Relaxed structures: amorphous SiO2/HfO2 with an oxide layer of 75% Nd and 25% Ge

Each slab has the added oxide between SiO2 below and HfO2 above. Learned potentials melted, quenched and relaxed it. DFT then relaxed only its middle, for up to 12 steps.

A slab (Ge2Hf24Nd6O109Si24), relaxed in r2SCAN:
165
Lattice="10.5 0 0 0 10.5 0 0 0 29" pbc="T T F"
O 6.755 5.609 5.118
O 3.919 6.022 5.108
O 9.316 6.219 5.126
O 10.026 8.776 5.125
O 8.464 3.611 5.293
O 1.366 6.71 5.291
O 8.96 0.891 5.507
Si 8.218 5.173 5.692
Si 10.4 7.28 5.692
O 2.693 2.35 5.805
Si 5.292 5.45 5.792
O 5.055 3.831 5.859
O 0.951 0.298 5.972
Si 9.948 10.167 5.975
Si 2.692 6.386 6.143
Si 8.991 2.382 6.212
O 4.995 1.237 6.5
Si 4.161 2.634 6.477
O 0.071 2.704 6.484
Si 1.38 1.749 6.571
O 3.12 7.67 7.037
O 5.299 9.043 7.111
O 2.547 5.173 7.236
O 5.401 6.365 7.159
O 8.339 5.241 7.311
O 10.437 7.407 7.323
O 9.418 9.768 7.473
Si 5.199 0.071 7.626
O 8.08 2.36 7.566
Si 4.609 7.704 7.694
O 3.86 3.095 7.999
O 1.715 1.569 8.134
O 6.625 0.3 8.333
Si 9.597 8.398 8.323
O 3.906 0.121 8.604
Si 3.162 4.442 8.564
O 8.208 7.57 8.592
Si 7.382 1.647 8.83
Si 8.342 5.941 8.751
Si 2.754 0.995 9.264
O 4.857 7.616 9.274
O 4.357 5.098 9.414
O 6.232 2.557 9.611
O 1.931 4.169 9.587
O 6.898 5.713 9.568
O 9.475 5.498 9.797
O 10.225 8.733 9.775
O 8.471 1.226 9.944
Si 5.408 6.217 9.954
O 1.905 0.06 10.263
O 3.732 1.845 10.276
Si 5.31 1.868 10.787
O 2.517 6.253 10.993
Si 1.893 4.767 11.102
O 6.241 0.564 11.202
Si 7.886 0.739 11.399
Si 9.529 5.634 11.447
Si 9.871 8.782 11.378
O 5.187 6.533 11.544
O 8.654 9.827 11.708
O 0.47 4.992 11.825
O 9.448 7.248 11.788
Si 2.183 10.009 11.761
O 3.296 8.841 11.935
O 2.473 3.615 12.094
Ge 3.591 7.079 12.131
O 4.915 2.548 12.213
O 8.513 4.626 12.162
O 0.737 9.31 12.164
O 8.096 1.927 12.455
O 2.664 0.851 12.648
Si 3.356 2.399 12.734
Si 8.294 3.382 13.271
O 3.178 6.487 13.675
O 7.008 3.84 14.071
O 9.605 3.037 14.164
O 3.414 2.778 14.286
O 10.256 6.318 14.553
Nd 0.991 4.402 14.663
O 9.766 9.266 14.773
Nd 1.551 7.921 14.975
Nd 5.144 4.36 15.122
O 3.945 8.913 15.176
Nd 10.088 0.88 15.48
Nd 8.647 7.57 15.469
O 6.119 6.548 15.634
Nd 3.639 0.824 15.792
Ge 5.317 8.121 15.845
O 6.639 9.28 15.88
O 1.283 2.443 15.984
O 1.938 5.963 16.025
O 1.544 10.039 15.954
O 5.518 2.436 16.136
O 10.463 7.837 17.5
O 7.727 0.922 17.592
O 7.722 4.38 17.613
O 5.222 4.572 17.644
O 5.083 0.483 17.685
O 0.043 4.394 17.708
O 7.79 7.782 17.72
O 5.202 7.889 17.667
O 10.442 0.826 17.758
O 2.544 0.92 17.828
Hf 6.555 2.659 17.843
O 2.571 4.274 17.8
O 2.487 7.937 17.75
Hf 1.367 2.671 18.041
Hf 1.459 6.061 17.968
Hf 1.382 9.637 18.028
Hf 6.662 9.669 17.994
Hf 6.613 6.082 18.099
Hf 9.207 4.352 19.22
Hf 9.284 7.83 19.224
Hf 3.958 0.851 19.329
Hf 9.136 0.914 19.282
Hf 3.96 4.341 19.263
Hf 3.908 7.906 19.297
O 8.084 2.639 19.423
O 8.134 9.624 19.414
O 5.397 2.587 19.544
O 2.89 6.116 19.469
O 8.104 6.074 19.499
O 2.864 2.604 19.59
O 2.834 9.634 19.553
O 0.102 2.608 19.695
O 0.136 6.167 19.669
O 5.409 6.16 19.709
O 0.137 9.524 19.677
O 5.426 9.531 19.724
O 4.258 0.851 21.374
O 9.508 0.856 21.371
O 4.262 4.352 21.374
O 9.511 4.357 21.373
O 9.515 7.849 21.374
O 4.264 7.857 21.377
O 1.533 0.851 21.567
O 6.782 0.852 21.57
O 1.537 4.352 21.569
O 6.786 4.353 21.568
O 6.789 7.85 21.57
O 1.541 7.851 21.568
Hf 0.419 2.602 21.855
Hf 5.668 2.603 21.858
Hf 0.421 6.102 21.858
Hf 5.672 6.101 21.858
Hf 0.421 9.6 21.854
Hf 5.67 9.6 21.859
Hf 3.004 0.85 22.956
Hf 8.253 0.852 22.956
Hf 3.004 4.349 22.958
Hf 8.256 4.352 22.957
Hf 3.007 7.85 22.959
Hf 8.258 7.851 22.958
O 4.295 2.601 23.326
O 9.546 2.604 23.324
O 4.299 6.099 23.327
O 9.55 6.101 23.329
O 4.299 9.602 23.331
O 9.548 9.604 23.322
O 1.855 2.599 23.384
O 7.105 2.603 23.385
O 1.858 6.102 23.387
O 7.109 6.101 23.387
O 1.857 9.6 23.383
O 7.107 9.6 23.384

A slab (Ge2Hf24Nd6O109Si24), relaxed in r2SCAN:
165
Lattice="10.5 0 0 0 10.5 0 0 0 29" pbc="T T F"
O 10.09 9.16 5.012
O 9.346 1.275 5.096
O 10.116 6.56 5.081
O 9.196 4.045 5.227
O 2.081 8.043 5.321
Si 0.441 7.893 5.593
O 7.469 5.895 5.762
Si 9.2 10.285 5.788
Si 9.087 5.543 5.873
O 4.703 9.292 5.912
O 7.614 9.796 5.884
Si 9.341 2.633 6.016
O 5.853 1.203 6.078
O 4.55 5.86 6.068
Si 3.198 8.731 6.393
Si 6.062 10.117 6.423
O 5.995 3.833 6.539
Si 6.083 5.442 6.535
O 0.166 2.857 6.919
Si 6.465 2.39 7.021
O 8.076 2.392 6.996
O 2.293 9.936 6.988
O 0.282 7.858 7.235
O 10.027 10.475 7.193
O 1.754 5.787 7.336
Si 3.392 6.002 7.269
O 9.614 5.577 7.449
O 3.493 7.612 7.546
Si 1.002 10.329 7.887
O 6.267 6.156 7.978
Si 0.398 6.431 8.045
O 6.15 9.936 8.04
O 3.85 4.76 8.239
O 1.461 1.271 8.468
O 6.029 2.026 8.539
Si 0.568 2.601 8.461
Si 6.56 0.578 9.147
O 1.517 3.782 9.058
O 0.973 9.302 9.119
O 8.146 0.52 9.444
Si 5.935 6.59 9.5
O 9.915 2.34 9.587
Si 2.942 4.339 9.606
O 0.197 6.55 9.573
O 6.271 8.069 9.925
O 5.87 0.089 10.507
Si 9.213 1.166 10.501
O 3.707 3.241 10.487
O 2.537 5.737 10.498
O 5.294 5.744 10.62
Si 1.054 9.566 10.694
Si 1.105 6.51 10.889
O 10.274 0.012 11.037
O 2.44 10.284 11.049
Si 6.115 9.145 11.227
O 1.162 8.069 11.366
O 6.083 2.668 11.668
O 8.485 1.696 11.818
Si 4.486 2.788 11.887
O 0.232 5.619 11.871
O 4.628 8.997 11.932
O 7.334 8.908 12.191
Si 3.534 10.244 12.238
O 4.012 1.284 12.357
Si 7.269 2.299 12.767
Nd 4.194 6.114 12.865
O 4.149 3.939 12.962
O 7.788 3.658 13.443
Si 0.603 5.734 13.448
O 2.112 6.358 13.538
O 2.884 9.692 13.593
O 6.762 1.251 13.896
O 0.548 4.316 14.134
O 10.02 6.737 14.175
Nd 8.49 8.625 14.175
O 7.068 6.818 14.564
O 0.64 0.527 14.877
Ge 2.248 10.415 15.073
O 3.221 1.373 15.391
Nd 7.808 4.632 15.362
O 4.697 6.545 15.382
O 6.114 9.119 15.366
Nd 1.111 2.714 15.519
Si 6.086 7.532 15.679
Nd 5.455 1.091 15.779
O 6.241 3.299 16.343
O 9.517 8.414 16.297
O 2.628 9.256 16.279
O 2.771 4.294 16.356
Nd 0.344 6.429 16.424
O 9.799 4.139 16.476
Ge 3.665 5.785 16.628
O 6.668 7.26 17.139
O 2.451 6.898 17.158
O 1.03 2.407 17.978
O 4.52 5.151 18.071
Hf 9.617 9.129 18.144
O 4.643 10.302 18.072
O 7.822 10.268 18.062
O 8.027 2.449 18.199
O 4.418 2.503 18.178
O 7.912 4.956 18.166
Hf 2.857 8.965 18.234
O 0.94 10.108 18.212
O 0.974 4.889 18.344
O 4.528 7.841 18.312
Hf 6.26 3.547 18.372
Hf 2.687 3.57 18.512
Hf 9.668 3.696 18.478
O 0.228 7.479 18.555
Hf 6.331 8.789 18.601
O 8.259 7.948 19.092
Hf 0.959 0.987 19.68
Hf 4.471 1.031 19.699
Hf 7.985 1.036 19.703
Hf 1.088 6.229 19.797
Hf 7.776 6.17 19.772
Hf 4.418 6.407 19.768
O 6.224 2.141 19.893
O 9.799 2.212 19.925
O 2.643 7.477 19.868
O 2.664 2.163 19.967
O 2.795 4.889 20.149
O 6.117 4.869 20.12
O 6.132 7.401 20.125
O 2.792 10.148 20.069
O 9.674 10.176 20.135
O 9.641 5.121 20.15
O 6.227 10.14 20.208
O 0.944 0.799 21.846
O 7.955 0.798 21.848
O 0.938 6.047 21.844
O 4.454 6.043 21.845
O 7.943 6.049 21.846
O 4.455 0.794 21.851
O 0.944 3.523 22.037
O 4.447 3.517 22.035
O 7.944 3.522 22.039
O 0.949 8.773 22.033
O 4.452 8.77 22.038
O 7.95 8.772 22.044
Hf 2.695 4.637 22.325
Hf 6.196 4.64 22.329
Hf 9.693 4.641 22.328
Hf 2.7 9.889 22.33
Hf 6.203 9.889 22.333
Hf 9.7 9.893 22.33
Hf 0.945 2.056 23.429
Hf 4.448 2.056 23.43
Hf 7.947 2.056 23.43
Hf 0.946 7.307 23.424
Hf 4.449 7.303 23.427
Hf 7.949 7.303 23.431
O 2.697 0.764 23.797
O 6.204 0.765 23.802
O 9.7 0.765 23.804
O 2.696 6.014 23.789
O 6.198 6.014 23.803
O 9.693 6.015 23.799
O 2.696 3.205 23.855
O 6.193 3.207 23.859
O 9.695 3.207 23.857
O 2.697 8.454 23.855
O 6.197 8.455 23.86
O 9.702 8.456 23.857

A slab (Ge2Hf24Nd6O109Si24), relaxed in r2SCAN:
165
Lattice="10.5 0 0 0 10.5 0 0 0 29" pbc="T T F"
O 8.869 8.301 5.137
O 10.175 5.834 5.258
O 0.759 0.532 5.394
O 0.396 3.266 5.44
O 6.502 7.397 5.384
O 6.655 10.052 5.387
O 6.299 2.237 5.524
O 8.28 4 5.538
O 0.887 8.255 5.699
Si 10.03 7.358 5.825
Si 7.415 8.677 5.781
Si 9.808 4.388 5.933
O 5.803 4.938 5.936
Si 6.811 3.659 6.13
Si 0.844 1.93 6.245
Si 6.358 0.833 6.368
Si 0.954 9.727 6.38
Si 6.037 6.415 6.579
O 2.39 1.992 6.808
O 2.43 9.941 7.048
O 4.859 0.7 7.084
O 4.779 7.23 7.221
O 7.738 0.859 7.267
O 10.222 1.77 7.445
O 9.678 7.114 7.388
O 7.6 8.695 7.424
O 10.159 9.803 7.402
Si 3.263 0.778 7.519
O 9.866 4.404 7.548
O 6.827 3.411 7.727
O 7.197 6.24 7.738
Si 9.21 0.554 7.914
Si 8.287 7.394 8.156
O 2.878 5.903 8.289
O 4.265 3.652 8.546
Si 3.914 7.117 8.564
O 1.618 3.749 8.887
Si 5.847 3.431 9.012
Si 0.044 4.193 9.016
O 3.142 1.042 9.097
Si 3.003 4.511 9.102
O 3.038 8.394 9.13
O 9.005 0.169 9.473
O 8.357 7.535 9.714
O 4.935 6.854 9.79
O 6.19 2.068 9.888
O 9.901 2.959 9.948
O 10.437 5.468 9.955
O 6.143 4.597 10.107
O 0.781 9.431 10.133
Si 2.301 8.932 10.462
O 3.499 4.861 10.63
Si 2.921 1.23 10.672
Si 9.859 10.031 10.689
Si 4.992 5.564 10.763
O 1.632 2.083 11.12
O 2.955 10.212 11.231
Si 0.043 2.322 11.284
Si 5.704 1.737 11.396
O 4.115 2.018 11.386
Nd 9.201 6.517 11.399
O 2.385 7.788 11.626
O 9.993 0.846 11.682
O 9.291 8.913 11.696
O 6.019 0.198 11.851
O 5.408 5.911 12.242
O 6.215 2.679 12.642
O 10.228 3.316 12.562
Ge 1.954 7.994 13.305
O 0.421 7.061 13.378
Ge 5.748 10.207 13.527
O 8.128 6.822 13.611
Nd 9.441 8.857 13.934
O 5.037 8.732 13.961
O 1.471 9.531 14.019
Si 5.558 2.579 14.142
O 4.725 1.106 14.188
Si 10.279 3.293 14.186
Nd 5.148 6.413 14.294
O 7.378 10.244 14.28
O 2.845 6.957 14.434
O 4.802 3.849 14.72
O 9.439 4.654 14.712
O 9.722 1.92 14.807
O 1.266 3.512 14.81
Si 8.406 5.99 14.97
O 6.765 2.3 15.223
Nd 1.075 5.889 15.399
Nd 2.185 1.193 15.513
O 6.974 5.581 15.56
Hf 8.193 0.924 15.744
O 9.463 6.983 15.798
O 9.592 9.912 16.015
Nd 6.196 3.757 17.028
O 3.805 2.133 17.128
O 8.331 2.237 17.347
O 1.598 10.325 17.282
O 1.105 7.629 17.373
O 7.382 10.38 17.364
O 0.947 2.332 17.467
O 4.143 4.863 17.509
O 4.493 7.57 17.474
Hf 9.69 8.548 17.511
O 0.961 4.873 17.567
O 7.824 7.772 17.629
O 4.441 10.069 17.602
O 8.251 4.847 17.682
Hf 2.82 8.766 17.939
Hf 2.636 3.551 17.997
Hf 6.106 8.813 18.002
Hf 9.771 3.542 18.059
O 6.114 2.078 18.88
Hf 0.955 0.872 19.006
Hf 4.411 1.027 18.994
Hf 7.85 1.01 19.024
Hf 4.481 6.131 19.079
Hf 0.974 6.245 19.14
Hf 7.89 6.219 19.105
O 9.755 10.008 19.071
O 9.742 7.26 19.188
O 2.677 2.1 19.426
O 9.712 2.052 19.424
O 6.176 4.889 19.447
O 2.721 7.332 19.368
O 6.14 7.383 19.426
O 2.669 4.815 19.602
O 9.847 4.779 19.633
O 2.651 10.016 19.551
O 6.208 10.095 19.584
O 0.945 0.697 21.194
O 4.449 0.692 21.193
O 7.953 0.696 21.198
O 0.949 5.947 21.206
O 4.451 5.942 21.203
O 7.956 5.945 21.202
O 0.952 3.42 21.402
O 4.448 3.416 21.392
O 7.953 3.419 21.397
O 0.953 8.667 21.394
O 4.454 8.665 21.388
O 7.957 8.668 21.391
Hf 2.701 4.534 21.689
Hf 6.201 4.533 21.683
Hf 9.703 4.536 21.69
Hf 2.703 9.782 21.674
Hf 6.205 9.783 21.677
Hf 9.704 9.787 21.68
Hf 0.95 1.944 22.784
Hf 4.449 1.945 22.779
Hf 7.951 1.947 22.784
Hf 0.953 7.201 22.789
Hf 4.454 7.199 22.784
Hf 7.955 7.199 22.784
O 2.699 0.651 23.145
O 6.2 0.652 23.15
O 9.701 0.654 23.154
O 2.703 3.093 23.216
O 6.197 3.093 23.207
O 9.7 3.096 23.216
O 2.703 5.906 23.16
O 6.206 5.903 23.154
O 9.702 5.906 23.164
O 2.706 8.348 23.207
O 6.204 8.345 23.205
O 9.704 8.35 23.212

A slab (Ge2Hf24Nd6O109Si24), relaxed in r2SCAN:
165
Lattice="10.5 0 0 0 10.5 0 0 0 29" pbc="T T F"
O 4.819 0.511 5.143
O 2.461 5.691 5.306
O 5.513 8.206 5.294
O 7.657 6.452 5.448
O 1.726 8.403 5.409
O 7.354 10.024 5.41
O 10.147 10.12 5.383
O 2.208 0.648 5.471
O 3.628 3.132 5.497
O 5.112 5.533 5.483
O 10.402 6.494 5.676
Si 5.764 9.775 5.738
Si 3.611 1.467 5.819
Si 3.704 4.766 5.909
Si 6.106 6.777 5.886
Si 1.471 6.856 5.944
Si 1.202 9.896 5.889
Si 8.765 9.824 6.227
Si 8.962 6.721 6.418
O 8.879 8.307 6.823
O 5.441 9.821 7.345
O 8.666 0.412 7.417
O 3.866 1.414 7.42
O 3.632 4.993 7.53
O 6.324 6.992 7.492
O 1.096 9.805 7.493
O 8.414 3.063 7.564
O 1.766 6.825 7.553
O 8.94 5.704 7.698
Si 5.03 0.634 8.236
Si 7.987 1.631 8.214
O 6.371 1.542 8.287
Si 3.048 6.274 8.374
Si 8.961 4.293 8.495
O 4.09 7.516 8.573
O 0.887 1.615 8.705
Si 1.042 0.041 8.911
O 0.04 3.918 8.855
Si 5.645 7.347 8.894
O 2.382 10.131 9.617
O 4.821 0.168 9.723
O 8.503 1.319 9.75
Si 1.026 2.897 9.698
O 7.805 4.213 9.714
O 6.254 8.578 9.716
O 5.693 6.07 9.899
O 10.414 9.998 9.945
O 2.648 3.058 9.963
O 2.634 6.188 9.967
Si 3.587 10.218 10.649
Si 9.155 0.197 10.729
O 5.344 2.916 10.698
O 8.319 9.302 10.859
Si 6.841 3.617 10.992
O 0.296 2.677 11.106
O 3.665 8.67 11.118
Si 3.741 2.637 11.172
Si 6.818 8.829 11.236
Si 3.04 7.153 11.272
Si 5.817 6.17 11.522
Nd 10.026 7.319 11.544
O 3.469 1.04 11.579
O 9.711 5.171 11.826
O 6.937 7.308 11.831
O 7.95 2.831 11.877
O 6.423 4.805 12.02
Ge 9.593 3.5 12.122
O 4.312 6.46 12.103
O 9.479 0.659 12.221
O 1.748 7.194 12.195
O 6.133 9.725 12.347
O 3.261 3.455 12.456
O 9.423 8.476 13.227
O 10.046 2.786 13.677
Si 9.579 1.173 13.776
O 3.79 9.093 14.028
O 5.081 2.739 14.07
Si 3.527 3.159 14.083
Hf 5.682 9.238 14.307
O 8.206 1.144 14.627
Nd 3.079 6.892 14.564
O 0.141 0.365 14.663
O 2.525 2.079 14.78
O 3.027 4.576 14.767
O 9.355 6.163 14.779
O 6.301 7.401 14.84
Ge 9.917 7.833 14.753
O 1.144 8.009 14.968
O 7.345 4.126 15.204
Hf 6.546 2.312 15.368
O 5.639 0.276 15.499
Nd 2.239 10.266 15.452
Hf 7.512 5.959 15.736
Nd 1.028 3.806 15.956
O 9.094 8.463 16.197
O 3.792 7.828 16.434
O 5.165 2.788 16.748
Nd 9.414 0.394 16.804
O 7.471 1.776 17.288
O 0.494 2.062 17.265
O 0.889 5.88 17.316
O 8.659 5.939 17.392
O 6.129 5.691 17.466
O 0.686 9.173 17.504
O 2.689 0.388 17.661
O 2.56 3.908 17.683
O 6.402 8.98 17.671
Nd 4.991 0.511 17.821
Hf 10.149 7.405 17.766
Hf 4.943 7.502 18.009
Hf 4.621 3.972 18.177
O 3.831 5.876 18.78
Hf 1.922 2.141 18.885
O 3.926 8.941 18.947
O 8.799 0.258 19.041
Hf 1.904 5.5 19.047
O 3.923 2.318 19.08
Hf 7.571 5.552 19.115
Hf 1.998 9.342 19.059
O 8.659 3.87 19.233
O 8.832 7.597 19.249
Hf 7.814 2.099 19.268
Hf 7.52 9.16 19.315
O 1.083 7.405 19.48
O 6.153 3.9 19.567
O 1.072 0.47 19.723
O 6.314 0.459 19.701
O 1.026 3.834 19.705
O 6.271 7.325 19.705
O 2.155 2.14 21.316
O 7.408 2.14 21.334
O 2.151 5.639 21.315
O 7.403 5.644 21.333
O 2.156 9.153 21.317
O 7.412 9.15 21.334
O 4.882 2.143 21.526
O 10.125 2.14 21.52
O 4.877 5.644 21.52
O 10.123 5.639 21.516
O 4.883 9.145 21.525
O 10.128 9.142 21.521
Hf 0.743 0.392 21.802
Hf 5.997 0.394 21.819
Hf 0.739 3.89 21.799
Hf 5.993 3.893 21.816
Hf 0.738 7.391 21.798
Hf 5.992 7.393 21.817
Hf 3.402 2.142 22.906
Hf 8.659 2.138 22.916
Hf 3.401 5.642 22.904
Hf 8.657 5.638 22.915
Hf 3.405 9.145 22.904
Hf 8.662 9.14 22.917
O 2.111 0.397 23.277
O 4.552 0.392 23.338
O 7.366 0.393 23.295
O 9.809 0.389 23.337
O 2.108 3.893 23.273
O 4.548 3.895 23.334
O 7.362 3.892 23.29
O 9.805 3.889 23.334
O 2.108 7.394 23.267
O 4.547 7.393 23.335
O 7.362 7.393 23.29
O 9.805 7.387 23.332

A slab (Ge2Hf24Nd6O109Si24), relaxed in r2SCAN:
165
Lattice="10.5 0 0 0 10.5 0 0 0 29" pbc="T T F"
O 3.666 2.724 5.236
O 3.032 5.545 5.16
O 1.016 7.548 5.194
O 10.329 9.98 5.385
O 8.821 7.913 5.461
O 4.324 0.111 5.621
O 6.169 8.656 5.584
O 1.853 0.997 5.767
O 6.963 6.157 5.824
Si 2.386 6.914 5.841
O 3.54 8.05 5.822
O 9.912 2.078 5.881
Si 3.625 4.202 5.926
Si 10.304 8.427 5.863
Si 3.38 1.358 6.088
Si 7.364 7.682 6.128
Si 0.332 0.782 6.203
Si 4.714 9.126 6.166
O 7.902 3.769 6.313
O 5.187 4.408 6.293
O 10.488 4.592 6.605
Si 9.413 3.357 6.748
Si 6.7 4.818 6.67
O 2.556 3.998 7.149
O 1.871 6.428 7.325
O 10.494 8.426 7.493
Si 1.29 4.928 7.561
O 3.558 1.579 7.695
O 7.48 7.823 7.727
O 0.295 0.471 7.807
O 4.841 9.188 7.767
O 9.469 2.91 8.309
O 6.757 5.049 8.282
Si 10.331 9.633 8.582
O 4.723 3.605 8.909
O 8.767 9.665 9.05
O 0.747 4.61 9.078
Si 3.952 2.246 9.15
Si 7.815 8.358 9.195
Si 4.897 8.615 9.277
Si 6.112 4.187 9.427
O 4.541 7.059 9.416
O 7.005 2.829 9.599
Si 10.131 3.543 9.631
O 2.569 2.631 9.842
O 6.412 8.836 9.877
O 0.617 9.132 9.886
O 8.414 7.164 10.112
O 4.04 9.479 10.343
O 4.918 1.578 10.358
O 0.167 2.286 10.554
O 9.074 4.247 10.631
O 5.859 5.162 10.688
Si 6.475 1.945 10.857
Si 4.59 6.21 10.858
Si 1.706 2.041 11.041
O 2.087 0.489 11.108
O 3.202 5.49 11.127
O 7.145 0.592 11.341
Si 0.494 8.794 11.477
Si 3.069 9.83 11.59
Si 8.742 7.068 11.715
O 10.387 7.283 11.795
O 2.08 8.541 11.89
O 7.02 3.061 12.032
Si 8.375 4.064 12.105
O 4.845 7.236 12.104
O 10.37 9.942 12.35
O 1.89 2.654 12.486
O 8.267 5.678 12.506
O 8.042 8.236 12.499
Nd 6.089 9.244 12.493
Nd 8.947 1.081 12.898
O 3.852 10.132 12.947
Nd 2.541 6.398 13.045
O 9.212 3.358 13.26
Ge 2.134 3.514 13.98
O 3.73 4.296 13.977
O 7.109 0.231 14.065
O 1.115 4.904 14.079
O 2.46 7.824 15.009
O 9.568 0.713 15.093
O 2.16 2.171 15.125
O 5.522 2.073 15.166
O 6.164 5.611 15.232
Nd 8.418 5.937 15.185
Nd 2.91 10.209 15.206
O 7.498 8.145 15.332
Si 6.231 0.637 15.366
Hf 5.098 4.013 15.501
O 10.049 7.842 15.52
O 5.159 9.907 15.548
Hf 8.821 9.455 16.021
Ge 1.177 7.601 16.193
O 8.52 3.893 16.441
O 7.317 0.647 16.622
Hf 9.361 2.032 16.678
O 3.472 4.206 16.742
Nd 5.831 7.857 16.875
O 1.37 9.158 17.014
O 3.217 0.824 17.141
Hf 2.371 2.608 17.148
O 1.02 6.175 17.164
O 5.874 3.783 17.435
O 9.748 0.126 17.546
O 0.478 2.759 17.453
O 7.639 6.208 17.633
O 7.799 8.934 17.899
O 4.318 6.381 18.047
O 4.269 9.167 18.235
Hf 7.648 4.21 18.32
O 8.29 2.275 18.495
Hf 4.353 4.464 18.735
Hf 7.841 0.336 18.869
O 3.549 2.59 18.873
Hf 0.642 9.454 18.925
Hf 4.043 0.578 19.012
O 9.976 7.783 19.021
Hf 0.776 6.136 19.158
Hf 7.997 7.223 19.311
O 1.978 7.797 19.374
O 9.282 5.26 19.534
Hf 4.042 7.668 19.499
O 6.1 7.741 19.518
O 5.97 0.226 19.598
O 2.474 5.075 19.639
O 6.108 4.777 19.7
O 2.32 10.389 19.702
O 9.429 10.175 19.827
O 0.695 1.141 21.328
O 4.202 1.143 21.322
O 7.705 1.137 21.331
O 0.691 6.389 21.328
O 4.201 6.388 21.324
O 7.697 6.388 21.328
O 0.696 3.864 21.516
O 4.198 3.867 21.517
O 7.696 3.86 21.517
O 0.7 9.117 21.519
O 4.204 9.118 21.507
O 7.706 9.113 21.519
Hf 2.446 4.984 21.809
Hf 5.95 4.985 21.811
Hf 9.445 4.983 21.809
Hf 2.453 10.236 21.805
Hf 5.956 10.236 21.806
Hf 9.452 10.236 21.817
Hf 0.698 2.4 22.908
Hf 4.2 2.401 22.906
Hf 7.698 2.399 22.912
Hf 7.699 7.648 22.909
Hf 0.696 7.65 22.908
Hf 4.199 7.653 22.901
O 2.454 1.112 23.273
O 5.95 1.112 23.275
O 9.453 1.111 23.288
O 2.447 3.553 23.336
O 5.947 3.553 23.341
O 9.446 3.551 23.337
O 2.447 6.364 23.274
O 5.95 6.362 23.28
O 9.447 6.359 23.28
O 2.453 8.803 23.331
O 5.947 8.804 23.331
O 9.45 8.801 23.344
